Relaxed point defects in SmOF (R-3m)

Each is one defect in a periodic cell, named by the atoms that it adds and removes. Nearby atoms may have rearranged, and its site needn't be the most stable one. Unless it was free, the lattice is the bulk crystal's, which may come from another functional.

Hf in place of one Sm atom (F22HfO22Sm21, atomic moments summing to 0.5 μB), loosely relaxed in HSE06:
66
Lattice="7.7964 -6.7519 0 -7.7964 -2.2506 6.4669 -1.9491 -7.8772 -6.4669" pbc="T T T"
F -0.038 -8.991 -5.739
Sm -1.968 -10.114 -4.696
Sm 3.824 -13.461 -4.649
Sm 1.944 -10.175 -4.633
O -0.084 -11.209 -4.067
O 3.963 -11.228 -4.115
O 1.905 -7.847 -4.076
O -1.955 -7.864 -4.019
O -5.864 -10.139 -2.377
O 5.853 -10.09 -2.389
O -0.057 -13.542 -2.343
O 1.969 -10.076 -2.347
O -1.959 -9.902 -2.314
O -3.656 -6.89 -2.276
O -0.196 -6.865 -2.311
Hf -1.928 -7.898 -1.953
Sm 0.072 -11.274 -1.789
Sm 3.887 -11.281 -1.807
Sm -3.934 -11.229 -1.762
Sm 1.946 -7.883 -1.769
Sm 5.83 -7.859 -1.806
Sm -5.835 -7.842 -1.806
Sm -0.043 -4.486 -1.766
F -1.959 -12.306 -0.757
F 1.888 -5.64 -0.765
F -5.858 -12.365 -0.71
F 1.981 -12.388 -0.681
F -7.789 -9.006 -0.704
F -3.95 -9.031 -0.716
F 0.023 -9.029 -0.728
F 3.896 -9.006 -0.721
F -1.942 -5.549 -0.72
F -0.007 -2.258 -0.714
F -1.952 -7.862 0.434
F -1.949 -14.633 0.706
F -3.924 -11.263 0.745
F 0.017 -11.293 0.726
F -5.869 -7.867 0.726
F 1.959 -7.859 0.722
F 5.867 -7.86 0.715
F -3.895 -4.495 0.738
F 0.012 -4.485 0.731
F 3.853 -4.495 0.685
Sm -1.937 -12.359 1.785
Sm -7.802 -9.002 1.756
Sm -3.925 -9.008 1.757
Sm 0.004 -8.992 1.754
Sm 3.895 -9.018 1.789
Sm -5.844 -5.633 1.803
Sm -1.941 -5.614 1.765
Sm 1.976 -5.608 1.837
O -1.954 -10.079 2.329
O -3.875 -6.766 2.343
O -0.034 -6.764 2.344
O 1.931 -10.127 2.359
O -7.791 -6.798 2.405
O 3.909 -6.815 2.358
O -1.912 -3.362 2.4
O -3.91 -8.999 4.09
O -0.013 -8.997 4.095
O -5.852 -5.625 4.096
O -1.97 -5.615 4.098
Sm -0.035 -6.753 4.67
Sm -3.903 -6.749 4.662
Sm -5.856 -3.36 4.669
F -1.979 -7.866 5.774

Cl in place of one O atom (ClF22O21Sm22, charge -1), loosely relaxed in r2SCAN:
66
Lattice="7.7964 -6.7519 0 -7.7964 -2.2506 6.4669 -1.9491 -7.8772 -6.4669" pbc="T T T"
F 0.132 -8.964 -5.811
Sm 3.635 -13.347 -4.786
Sm 1.95 -10.047 -4.722
Cl -1.957 -7.943 -4.384
O 0.126 -11.244 -4.181
O 3.862 -11.204 -4.133
O -5.839 -10.11 -2.366
O 1.922 -10.093 -2.387
O 5.849 -10.144 -2.371
O -1.952 -9.987 -2.355
O -0.03 -6.755 -2.43
O -3.863 -6.739 -2.43
O 0.089 -13.571 -2.295
Sm -0.088 -11.299 -1.857
Sm -3.818 -11.311 -1.839
Sm 3.866 -11.235 -1.782
Sm -5.795 -7.887 -1.808
Sm 1.937 -7.881 -1.764
Sm -0.003 -4.502 -1.823
Sm 5.874 -7.885 -1.726
Sm -1.946 -7.845 -1.624
F -5.805 -12.368 -0.733
F 1.971 -12.358 -0.742
F -1.952 -12.337 -0.652
F -7.75 -8.972 -0.686
F -3.87 -8.988 -0.682
F -0.009 -8.981 -0.688
F 3.851 -9.029 -0.742
F 1.916 -5.652 -0.74
F -1.989 -5.618 -0.704
F 0.009 -2.328 -0.648
F -0.029 -4.674 0.573
F 3.81 -4.452 0.642
F -1.94 -14.544 0.692
F 0.015 -11.267 0.675
F -3.865 -11.22 0.704
F -1.942 -7.881 0.716
F 1.929 -7.88 0.687
F 5.727 -7.925 0.662
F -5.748 -7.814 0.66
F -3.921 -4.498 0.674
Sm -7.557 -8.843 1.675
Sm -1.944 -12.369 1.765
Sm 0.025 -9.07 1.8
Sm -3.824 -8.998 1.799
Sm 3.861 -8.972 1.761
Sm -5.789 -5.569 1.751
Sm -0.026 -2.701 1.809
Sm -1.888 -5.633 1.869
Sm 1.811 -5.628 1.851
O -7.741 -6.699 2.319
O 3.842 -6.71 2.334
O -2.114 -3.395 2.312
O -5.789 -10.051 2.353
O -1.927 -10.14 2.375
O 1.961 -10.131 2.37
O -0.025 -6.919 2.35
O -3.901 -6.761 2.358
O -3.87 -9.029 4.129
O -5.86 -5.608 4.1
O 0.015 -9.033 4.165
O -2.039 -5.711 4.182
Sm -3.947 -6.77 4.681
Sm 0.001 -6.661 4.662
Sm -5.82 -3.361 4.727
F -1.966 -7.885 5.793

Cl in place of one O atom (ClF22O21Sm22, atomic moments summing to 0.5 μB), loosely relaxed in r2SCAN:
66
Lattice="7.7964 -6.7519 0 -7.7964 -2.2506 6.4669 -1.9491 -7.8772 -6.4669" pbc="T T T"
F 0.103 -8.996 -5.792
Sm 3.633 -13.335 -4.765
Sm 1.935 -10.055 -4.702
Cl -1.95 -7.918 -4.36
O 0.088 -11.27 -4.144
O 3.857 -11.196 -4.123
O -5.835 -10.105 -2.354
O 1.92 -10.094 -2.371
O 5.849 -10.144 -2.367
O -1.951 -10.03 -2.367
O -0.025 -6.755 -2.418
O -3.868 -6.747 -2.416
O 0.039 -13.547 -2.312
Sm -3.855 -11.277 -1.797
Sm -0.045 -11.271 -1.816
Sm 3.876 -11.239 -1.779
Sm -5.811 -7.869 -1.798
Sm 1.943 -7.875 -1.756
Sm -0.003 -4.505 -1.81
Sm 5.865 -7.892 -1.722
Sm -1.946 -7.857 -1.617
F -5.802 -12.363 -0.723
F 1.96 -12.355 -0.735
F -1.948 -12.333 -0.682
F -7.751 -8.973 -0.676
F -3.872 -8.992 -0.684
F -0.011 -8.985 -0.68
F 3.858 -9.027 -0.728
F -1.986 -5.63 -0.694
F 1.926 -5.646 -0.727
F 0.008 -2.323 -0.65
F -0.029 -4.661 0.606
F -1.949 -14.539 0.7
F 0.016 -11.252 0.69
F -3.871 -11.222 0.711
F -1.939 -7.882 0.727
F 1.932 -7.879 0.703
F 5.753 -7.935 0.685
F -5.741 -7.809 0.667
F -3.91 -4.498 0.692
F 3.802 -4.446 0.659
Sm -7.544 -8.838 1.689
Sm -1.944 -12.363 1.767
Sm -3.825 -9.003 1.808
Sm 0.024 -9.048 1.813
Sm 3.877 -8.983 1.769
Sm -5.798 -5.562 1.765
Sm -1.927 -5.65 1.85
Sm 1.848 -5.649 1.829
Sm -0.023 -2.663 1.783
O -7.74 -6.699 2.33
O 3.839 -6.716 2.341
O -2.072 -3.414 2.346
O -5.786 -10.059 2.36
O -1.922 -10.134 2.385
O 1.962 -10.12 2.381
O -0.024 -6.864 2.378
O -3.897 -6.756 2.372
O -3.872 -9.016 4.135
O -5.852 -5.611 4.109
O 0.013 -9.023 4.176
O -1.995 -5.678 4.166
Sm -3.928 -6.756 4.694
Sm -0.003 -6.712 4.702
Sm -5.823 -3.368 4.734
F -1.969 -7.877 5.804

Cl in place of one O atom (ClF50O49Sm50, charge +1), relaxed in r2SCAN:
150
Lattice="-9.7455 -5.6266 6.4669 0 11.2532 6.4669 -9.7455 5.6266 -6.4669" pbc="T T T"
Cl -9.754 5.622 -4.318
O -13.622 3.391 -2.382
O -9.754 3.393 -2.401
O -5.885 3.39 -2.382
O -11.685 6.741 -2.401
O -7.821 6.74 -2.401
O -9.753 10.091 -2.382
Sm -11.697 2.237 -1.775
Sm -7.811 2.238 -1.777
Sm -15.578 2.262 -1.803
Sm -3.929 2.262 -1.803
Sm -13.656 5.634 -1.777
Sm -5.849 5.634 -1.776
Sm -11.713 9.001 -1.775
Sm -7.793 9.001 -1.777
Sm -9.752 12.348 -1.803
Sm -9.752 5.624 -1.6
F -17.506 1.149 -0.678
F -13.629 1.13 -0.713
F -9.753 1.133 -0.711
F -5.877 1.129 -0.713
F -2 1.145 -0.676
F -15.584 4.515 -0.713
F -11.688 4.507 -0.688
F -7.817 4.508 -0.687
F -3.924 4.515 -0.713
F -13.642 7.87 -0.711
F -9.755 7.859 -0.686
F -5.864 7.87 -0.711
F -11.708 11.227 -0.713
F -7.799 11.228 -0.713
F -9.749 14.571 -0.679
F -15.485 2.315 0.676
F -11.682 2.26 0.707
F -7.824 2.26 0.707
F -4.022 2.317 0.676
F -13.63 5.635 0.706
F -9.753 5.624 0.739
F -5.875 5.636 0.707
F -11.702 8.976 0.707
F -7.804 8.976 0.707
F -9.755 12.238 0.677
Sm -17.276 1.281 1.701
Sm -2.231 1.287 1.701
Sm -9.758 14.305 1.701
Sm -13.575 1.133 1.785
Sm -9.752 1.13 1.791
Sm -5.931 1.132 1.784
Sm -11.7 4.499 1.817
Sm -7.804 4.5 1.817
Sm -15.551 4.56 1.783
Sm -3.955 4.562 1.784
Sm -13.645 7.871 1.792
Sm -9.752 7.873 1.817
Sm -5.859 7.872 1.791
Sm -11.731 11.177 1.785
Sm -7.776 11.178 1.784
O -15.532 0.031 2.349
O -3.972 0.03 2.346
O -17.486 3.417 2.347
O -2.021 3.419 2.348
O -11.71 13.422 2.35
O -7.799 13.424 2.346
O -11.681 -0.005 2.375
O -7.824 -0.005 2.375
O -13.632 3.384 2.381
O -9.752 3.379 2.381
O -5.873 3.384 2.381
O -11.696 6.747 2.381
O -7.808 6.747 2.381
O -15.591 6.768 2.374
O -3.913 6.769 2.375
O -13.663 10.108 2.375
O -9.753 10.102 2.383
O -5.843 10.109 2.374
O -11.708 -2.255 4.124
O -7.798 -2.254 4.122
O -13.64 1.131 4.119
O -9.753 1.132 4.123
O -5.865 1.13 4.117
O -15.588 4.505 4.118
O -11.698 4.501 4.137
O -7.807 4.501 4.137
O -3.919 4.506 4.119
O -17.553 7.87 4.121
O -13.643 7.869 4.123
O -9.753 7.871 4.138
O -5.863 7.87 4.122
O -1.952 7.87 4.123
O -11.702 11.235 4.119
O -7.804 11.236 4.118
O -15.599 11.257 4.123
O -3.906 11.257 4.123
Sm -9.753 -3.369 4.713
Sm -11.699 0.003 4.713
Sm -7.808 0.002 4.713
Sm -13.645 3.377 4.716
Sm -9.753 3.375 4.722
Sm -5.86 3.377 4.716
Sm -15.594 6.75 4.713
Sm -11.7 6.748 4.722
Sm -7.805 6.749 4.722
Sm -3.912 6.751 4.713
Sm -17.541 10.119 4.714
Sm -13.65 10.118 4.713
Sm -9.753 10.118 4.717
Sm -5.857 10.119 4.711
Sm -1.964 10.12 4.713
F -9.753 -1.102 5.758
F -7.805 2.25 5.78
F -11.699 2.25 5.781
F -13.647 5.625 5.781
F -9.752 5.624 5.793
F -5.857 5.626 5.781
F -15.578 8.986 5.758
F -11.702 8.997 5.781
F -7.803 8.997 5.78
F -3.929 8.988 5.757
F -9.755 -3.301 7.171
F -11.712 0.004 7.185
F -7.795 0.004 7.185
F -13.654 3.372 7.188
F -9.752 3.375 7.2
F -5.851 3.372 7.188
F -15.6 6.738 7.185
F -11.7 6.749 7.201
F -7.805 6.749 7.201
F -3.906 6.738 7.186
F -17.48 10.088 7.168
F -13.642 10.131 7.186
F -9.753 10.129 7.188
F -5.865 10.131 7.186
F -2.019 10.072 7.167
Sm -9.753 -1.121 8.227
Sm -15.598 8.999 8.226
Sm -3.91 8.997 8.226
Sm -11.701 2.258 8.253
Sm -7.801 2.257 8.253
Sm -13.643 5.62 8.253
Sm -9.752 5.624 8.268
Sm -5.861 5.619 8.253
Sm -11.695 8.996 8.254
Sm -7.811 8.996 8.253
O -9.752 1.117 8.825
O -11.7 4.5 8.847
O -7.805 4.5 8.847
O -13.657 7.879 8.824
O -9.753 7.873 8.848
O -5.85 7.878 8.824
O -9.753 5.624 10.625

Cl in place of one O atom (ClF22O21Sm22, charge +1), loosely relaxed in HSE06:
66
Lattice="7.7964 -6.7519 0 -7.7964 -2.2506 6.4669 -1.9491 -7.8772 -6.4669" pbc="T T T"
F 0.064 -9.027 -5.771
Sm 3.631 -13.321 -4.759
Sm 1.904 -10.066 -4.686
Cl -1.95 -7.872 -4.33
O -0.02 -11.322 -4.105
O 3.836 -11.194 -4.114
O 2.004 -7.824 -4.104
O -0.011 -13.519 -2.356
O 5.849 -10.151 -2.383
O -5.822 -10.105 -2.379
O -1.953 -10.096 -2.416
O 1.905 -10.103 -2.393
O -0.022 -6.755 -2.427
O -3.884 -6.745 -2.426
Sm -3.893 -11.253 -1.773
Sm -0.011 -11.251 -1.785
Sm 3.884 -11.239 -1.796
Sm -5.828 -7.859 -1.81
Sm 1.945 -7.872 -1.775
Sm 0.002 -4.512 -1.819
Sm 5.851 -7.898 -1.749
Sm -1.947 -7.873 -1.608
F -5.815 -12.366 -0.731
F 1.955 -12.355 -0.747
F -1.944 -12.327 -0.73
F -7.739 -8.976 -0.68
F -3.87 -8.989 -0.708
F -0.02 -8.977 -0.694
F 3.863 -9.032 -0.742
F -1.973 -5.65 -0.705
F 1.929 -5.647 -0.738
F 0.006 -2.317 -0.68
F -1.949 -14.528 0.709
F -3.884 -11.227 0.726
F 0.015 -11.236 0.719
F 5.774 -7.953 0.699
F -1.941 -7.893 0.741
F 1.947 -7.894 0.721
F -5.739 -7.808 0.68
F -0.024 -4.631 0.692
F -3.894 -4.498 0.721
F 3.793 -4.442 0.687
Sm -7.523 -8.825 1.701
Sm -0.018 -2.57 1.717
Sm -1.948 -12.358 1.776
Sm -3.834 -9.013 1.823
Sm 0.025 -9.023 1.837
Sm 3.906 -9.009 1.781
Sm -1.976 -5.684 1.827
Sm 1.897 -5.693 1.802
Sm -5.806 -5.56 1.787
O -7.737 -6.702 2.347
O 3.855 -6.727 2.348
O -1.921 -10.129 2.398
O 1.968 -10.111 2.391
O -3.898 -6.759 2.39
O -0.019 -6.787 2.404
O -1.957 -3.456 2.375
O -3.879 -9.01 4.121
O -5.843 -5.612 4.101
O -1.944 -5.644 4.127
O 0.014 -9.017 4.159
Sm -0.002 -6.756 4.722
Sm -3.912 -6.747 4.678
Sm -5.819 -3.372 4.707
F -1.979 -7.871 5.798

Cl in place of one O atom (ClF22O21Sm22, atomic moments summing to 0.5 μB), relaxed in HSE06:
66
Lattice="7.7964 -6.7519 0 -7.7964 -2.2506 6.4669 -1.9491 -7.8772 -6.4669" pbc="T T T"
F 0.144 -8.96 -5.803
Sm 3.632 -13.34 -4.761
Sm 1.93 -10.049 -4.693
Cl -1.954 -7.936 -4.37
O 0.075 -11.268 -4.14
O 3.848 -11.198 -4.119
O -5.836 -10.1 -2.369
O 1.914 -10.09 -2.39
O 5.853 -10.141 -2.378
O -1.955 -10.038 -2.374
O -0.033 -6.752 -2.435
O -3.873 -6.745 -2.433
O 0.035 -13.536 -2.327
Sm -3.859 -11.279 -1.811
Sm -0.046 -11.27 -1.825
Sm 3.876 -11.237 -1.798
Sm -5.816 -7.867 -1.811
Sm 1.944 -7.87 -1.776
Sm 0.003 -4.504 -1.83
Sm 5.865 -7.886 -1.739
Sm -1.951 -7.859 -1.623
F 1.962 -12.354 -0.753
F 3.85 -9.035 -0.753
F 1.926 -5.645 -0.756
F -5.8 -12.373 -0.741
F -1.95 -12.333 -0.694
F -7.749 -8.951 -0.688
F -3.877 -8.982 -0.699
F -0.011 -8.969 -0.694
F -1.986 -5.632 -0.717
F 0.007 -2.321 -0.646
F -0.028 -4.66 0.618
F -1.943 -14.533 0.719
F -3.871 -11.216 0.724
F 0.014 -11.247 0.707
F -1.944 -7.881 0.73
F 1.938 -7.874 0.714
F 5.706 -7.905 0.674
F -5.749 -7.81 0.688
F -3.913 -4.499 0.701
F 3.813 -4.453 0.671
Sm -7.539 -8.838 1.698
Sm -1.944 -12.364 1.781
Sm -3.825 -8.999 1.825
Sm 0.022 -9.041 1.83
Sm 3.878 -8.98 1.78
Sm 1.848 -5.653 1.847
Sm -5.795 -5.559 1.782
Sm -0.026 -2.666 1.792
Sm -1.929 -5.653 1.862
O -7.733 -6.701 2.337
O -2.063 -3.414 2.347
O -5.782 -10.052 2.37
O -1.922 -10.13 2.394
O 1.961 -10.114 2.387
O -0.022 -6.86 2.393
O -3.894 -6.753 2.385
O 3.84 -6.706 2.357
O -3.868 -9.012 4.125
O -1.99 -5.673 4.148
O -5.848 -5.603 4.1
O 0.017 -9.025 4.166
Sm -3.924 -6.753 4.679
Sm -0.001 -6.709 4.692
Sm -5.819 -3.361 4.717
F -1.962 -7.861 5.789

Cl in place of one O atom (ClF22O21Sm22, charge -1), loosely relaxed in HSE06:
66
Lattice="7.7964 -6.7519 0 -7.7964 -2.2506 6.4669 -1.9491 -7.8772 -6.4669" pbc="T T T"
F 0.155 -8.955 -5.816
Sm 3.63 -13.349 -4.772
Sm 1.939 -10.045 -4.706
Cl -1.96 -7.954 -4.387
O 0.114 -11.248 -4.173
O 3.853 -11.206 -4.129
O -5.843 -10.104 -2.38
O 1.92 -10.089 -2.403
O 5.852 -10.143 -2.381
O -1.956 -9.993 -2.363
O -0.036 -6.756 -2.443
O -3.867 -6.742 -2.44
O 0.087 -13.57 -2.304
Sm -3.813 -11.318 -1.855
Sm -0.098 -11.307 -1.871
Sm 3.863 -11.238 -1.803
Sm -5.8 -7.886 -1.821
Sm 1.939 -7.883 -1.782
Sm 0 -4.503 -1.838
Sm 5.876 -7.881 -1.74
Sm -1.952 -7.853 -1.626
F 1.972 -12.358 -0.755
F 3.846 -9.037 -0.764
F 1.917 -5.656 -0.766
F -5.803 -12.371 -0.748
F -1.953 -12.335 -0.654
F -7.744 -8.963 -0.686
F -3.875 -8.982 -0.692
F -0.008 -8.969 -0.698
F -1.988 -5.624 -0.725
F 0.01 -2.332 -0.658
F -0.028 -4.673 0.582
F -1.94 -14.536 0.711
F 0.014 -11.264 0.699
F -3.864 -11.216 0.725
F -1.946 -7.885 0.722
F 1.936 -7.881 0.698
F 5.699 -7.92 0.654
F -5.755 -7.815 0.682
F -3.927 -4.5 0.681
F 3.822 -4.456 0.652
Sm -7.55 -8.845 1.687
Sm -1.945 -12.369 1.782
Sm 0.028 -9.066 1.822
Sm -3.822 -8.996 1.817
Sm 3.868 -8.971 1.774
Sm -5.786 -5.566 1.77
Sm -0.03 -2.708 1.819
Sm -1.88 -5.635 1.888
Sm 1.806 -5.63 1.872
O -7.735 -6.708 2.328
O 3.847 -6.705 2.346
O -2.107 -3.402 2.32
O -1.925 -10.137 2.387
O 1.964 -10.129 2.377
O -5.787 -10.045 2.36
O -0.021 -6.918 2.367
O -3.902 -6.762 2.376
O -3.868 -9.024 4.119
O -5.856 -5.607 4.092
O 0.02 -9.039 4.158
O -2.038 -5.713 4.173
Sm -3.943 -6.767 4.672
Sm 0.002 -6.649 4.651
Sm -5.815 -3.357 4.711
F -1.964 -7.882 5.79

Br in place of one O atom (BrF22O21Sm22, charge +1), loosely relaxed in r2SCAN:
66
Lattice="7.7964 -6.7519 0 -7.7964 -2.2506 6.4669 -1.9491 -7.8772 -6.4669" pbc="T T T"
F 0.127 -9.053 -5.815
Sm 3.563 -13.271 -4.749
Sm 1.901 -10.056 -4.686
Br -1.948 -7.874 -4.481
O -0.015 -11.345 -4.104
O 3.834 -11.165 -4.11
O -5.826 -10.103 -2.361
O -1.954 -10.1 -2.418
O 1.898 -10.099 -2.379
O 5.85 -10.145 -2.365
O -0.017 -6.751 -2.42
O -3.892 -6.742 -2.418
O -0.013 -13.526 -2.333
Sm -3.894 -11.258 -1.752
Sm -0.011 -11.252 -1.768
Sm 3.883 -11.233 -1.776
Sm -5.825 -7.861 -1.797
Sm 1.948 -7.872 -1.756
Sm 0.001 -4.509 -1.807
Sm 5.854 -7.894 -1.724
Sm -1.947 -7.875 -1.634
F -5.785 -12.373 -0.731
F -1.95 -12.296 -0.726
F 1.955 -12.343 -0.73
F -7.734 -8.97 -0.653
F -3.859 -8.997 -0.699
F -0.026 -8.978 -0.684
F 3.838 -9.042 -0.738
F -1.986 -5.654 -0.703
F 1.929 -5.651 -0.724
F 0.011 -2.331 -0.659
F -5.69 -7.781 0.649
F -1.947 -14.449 0.678
F -3.886 -11.225 0.725
F 0.018 -11.229 0.709
F 5.731 -8.02 0.662
F -1.934 -7.893 0.721
F 1.942 -7.904 0.71
F -0.036 -4.684 0.663
F -3.889 -4.497 0.709
F 3.743 -4.413 0.665
Sm -7.46 -8.775 1.703
Sm -0.028 -2.642 1.719
Sm -1.946 -12.345 1.771
Sm -3.813 -9.015 1.814
Sm 0.027 -9.026 1.829
Sm 3.905 -9.013 1.777
Sm -1.986 -5.706 1.82
Sm 1.887 -5.712 1.796
Sm -5.798 -5.54 1.778
O -7.724 -6.668 2.343
O 3.838 -6.738 2.34
O -5.77 -10.067 2.364
O -1.911 -10.122 2.389
O 1.967 -10.106 2.386
O -3.907 -6.765 2.381
O -0.025 -6.797 2.401
O -1.977 -3.484 2.381
O -3.87 -9.011 4.14
O -1.94 -5.66 4.142
O -5.841 -5.606 4.119
O 0.014 -9.019 4.184
Sm -3.915 -6.747 4.691
Sm -5.819 -3.372 4.733
Sm -0.003 -6.761 4.753
F -1.989 -7.874 5.836

Br in place of one O atom (BrF22O21Sm22, charge -1), loosely relaxed in r2SCAN:
66
Lattice="7.7964 -6.7519 0 -7.7964 -2.2506 6.4669 -1.9491 -7.8772 -6.4669" pbc="T T T"
F 0.22 -8.94 -5.844
Sm 3.571 -13.295 -4.769
Sm 1.947 -10.022 -4.71
Br -1.958 -7.957 -4.511
O 0.128 -11.248 -4.17
O 3.857 -11.174 -4.123
O -5.841 -10.097 -2.359
O 1.913 -10.078 -2.386
O 5.853 -10.129 -2.365
O -1.956 -9.989 -2.352
O -3.875 -6.724 -2.429
O -0.026 -6.738 -2.433
O 0.084 -13.559 -2.283
Sm -3.827 -11.306 -1.827
Sm -0.085 -11.284 -1.846
Sm 3.868 -11.22 -1.774
Sm -5.796 -7.876 -1.8
Sm 1.94 -7.866 -1.757
Sm -0.001 -4.489 -1.818
Sm 5.878 -7.876 -1.713
Sm -1.947 -7.837 -1.632
F 3.824 -9.033 -0.751
F -5.779 -12.368 -0.742
F -1.956 -12.306 -0.654
F 1.969 -12.335 -0.739
F -3.864 -8.979 -0.682
F -0.012 -8.962 -0.686
F -7.739 -8.947 -0.672
F -2.001 -5.613 -0.713
F 1.921 -5.645 -0.743
F 0.015 -2.34 -0.614
F 5.651 -7.944 0.63
F -0.038 -4.726 0.567
F 3.773 -4.419 0.638
F -1.921 -14.472 0.679
F 0.018 -11.252 0.679
F -3.865 -11.204 0.715
F -1.939 -7.867 0.713
F 1.926 -7.871 0.695
F -5.708 -7.778 0.653
F -3.919 -4.488 0.678
Sm -7.493 -8.787 1.682
Sm -1.942 -12.348 1.77
Sm 0.025 -9.061 1.806
Sm -3.806 -8.988 1.805
Sm 3.857 -8.967 1.769
Sm -5.78 -5.545 1.758
Sm -0.036 -2.788 1.827
Sm -1.896 -5.648 1.88
Sm 1.799 -5.639 1.864
O -7.728 -6.665 2.328
O 3.822 -6.701 2.345
O -2.132 -3.413 2.33
O -1.92 -10.124 2.381
O 1.958 -10.117 2.376
O -5.766 -10.027 2.368
O -0.029 -6.921 2.37
O -3.902 -6.753 2.369
O -3.857 -9.017 4.138
O -5.856 -5.59 4.108
O 0.018 -9.028 4.184
O -2.031 -5.714 4.189
Sm -3.947 -6.758 4.688
Sm 0.001 -6.655 4.681
Sm -5.816 -3.349 4.739
F -1.972 -7.867 5.823

Br in place of one O atom (BrF22O21Sm22, charge -3), loosely relaxed in r2SCAN:
66
Lattice="7.7964 -6.7519 0 -7.7964 -2.2506 6.4669 -1.9491 -7.8772 -6.4669" pbc="T T T"
F 0.12 -9.109 -5.811
Sm 3.458 -13.213 -4.643
Sm 1.877 -10.2 -4.631
Br -1.946 -7.745 -4.572
O -0.143 -11.285 -4.131
O 3.929 -11.081 -4.138
O 2.054 -7.993 -4.142
O -1.982 -10.071 -2.45
O 5.857 -10.156 -2.357
O -5.822 -10.101 -2.366
O -3.786 -6.802 -2.357
O -0.103 -6.825 -2.368
O -0.129 -13.58 -2.268
O 1.886 -10 -2.316
Sm 1.956 -14.503 -1.87
Sm 0.092 -4.564 -1.865
Sm 0.072 -11.298 -1.818
Sm 3.794 -11.271 -1.829
Sm 1.957 -7.764 -1.804
Sm -3.903 -11.253 -1.743
Sm 5.881 -7.949 -1.723
Sm -1.948 -7.916 -1.628
F -1.938 -12.22 -0.76
F -5.765 -12.366 -0.727
F 3.839 -9.056 -0.732
F -3.876 -9.021 -0.695
F -0.031 -9.007 -0.659
F -1.955 -5.65 -0.676
F 0.032 -2.328 -0.68
F 1.932 -12.349 -0.644
F -7.708 -8.954 -0.602
F 1.92 -5.65 -0.625
F -2.011 -14.346 0.599
F 5.767 -8.133 0.646
F -5.645 -7.77 0.568
F 3.709 -4.417 0.574
F -3.865 -11.195 0.682
F 0.033 -11.21 0.695
F -1.935 -7.908 0.717
F 1.928 -7.917 0.694
F -0.005 -4.627 0.664
F -3.908 -4.532 0.688
Sm -0.092 -2.562 1.703
Sm -1.949 -12.287 1.757
Sm 3.87 -9.084 1.752
Sm 0.039 -9.029 1.808
Sm -7.316 -8.75 1.816
Sm -1.911 -5.688 1.789
Sm -3.908 -8.974 1.863
Sm -5.792 -5.668 1.858
Sm 1.974 -5.651 1.87
O 3.841 -6.899 2.264
O -3.771 -6.709 2.323
O -7.838 -6.606 2.293
O -1.909 -10.077 2.394
O 1.947 -10.132 2.397
O -0.002 -6.807 2.385
O -1.997 -3.491 2.384
O -1.943 -5.66 4.145
O -3.772 -9.067 4.188
O 0.018 -9.016 4.194
O -5.823 -5.489 4.188
Sm -3.996 -6.811 4.621
Sm -0.063 -6.782 4.773
Sm -5.793 -3.316 4.767
F -2.034 -7.899 5.881

Br in place of one O atom (BrF22O21Sm22, charge -2, atomic moments summing to 0.5 μB), loosely relaxed in r2SCAN:
66
Lattice="7.7964 -6.7519 0 -7.7964 -2.2506 6.4669 -1.9491 -7.8772 -6.4669" pbc="T T T"
F 0.251 -8.939 -5.865
Sm 3.587 -13.316 -4.785
Sm 1.949 -10.061 -4.726
Br -1.895 -7.922 -4.537
O 0.115 -11.253 -4.184
O 3.852 -11.196 -4.119
O 2.06 -7.887 -4.12
O -5.844 -10.094 -2.371
O 1.909 -10.09 -2.384
O 5.847 -10.138 -2.358
O -1.963 -9.99 -2.369
O -0.085 -6.777 -2.393
O -3.877 -6.737 -2.44
O 0.084 -13.554 -2.293
Sm -0.08 -11.277 -1.851
Sm 0.052 -4.518 -1.863
Sm -3.83 -11.316 -1.834
Sm 3.863 -11.224 -1.774
Sm -5.801 -7.876 -1.812
Sm 1.94 -7.829 -1.795
Sm 5.892 -7.891 -1.717
Sm -1.968 -7.849 -1.628
F -5.769 -12.382 -0.755
F 3.824 -9.032 -0.751
F -1.952 -12.293 -0.671
F 1.961 -12.342 -0.747
F -3.877 -9 -0.689
F -0.017 -8.972 -0.694
F 1.926 -5.65 -0.689
F -2.017 -5.621 -0.702
F -7.727 -8.911 -0.642
F 0.019 -2.334 -0.617
F -0.032 -4.705 0.546
F 5.658 -7.932 0.643
F -5.67 -7.764 0.603
F 3.786 -4.442 0.624
F -1.99 -14.447 0.652
F -3.87 -11.208 0.69
F 0.012 -11.239 0.656
F -1.943 -7.883 0.708
F 1.92 -7.881 0.684
F -3.942 -4.483 0.672
Sm -1.974 -12.332 1.765
Sm 0.02 -9.073 1.793
Sm -3.849 -8.959 1.835
Sm 3.838 -8.978 1.755
Sm -7.4 -8.746 1.759
Sm -5.786 -5.596 1.79
Sm -0.046 -2.772 1.818
Sm -1.872 -5.64 1.862
Sm 1.797 -5.636 1.853
O -3.83 -6.708 2.342
O 3.818 -6.708 2.331
O -7.817 -6.601 2.289
O -2.141 -3.408 2.319
O -1.929 -10.113 2.382
O 1.949 -10.124 2.369
O -0.021 -6.928 2.357
O -5.85 -5.524 4.133
O -3.816 -9.042 4.158
O 0.022 -9.016 4.18
O -2.034 -5.722 4.186
Sm -3.984 -6.781 4.653
Sm -0.004 -6.65 4.682
Sm -5.814 -3.324 4.744
F -1.969 -7.877 5.809
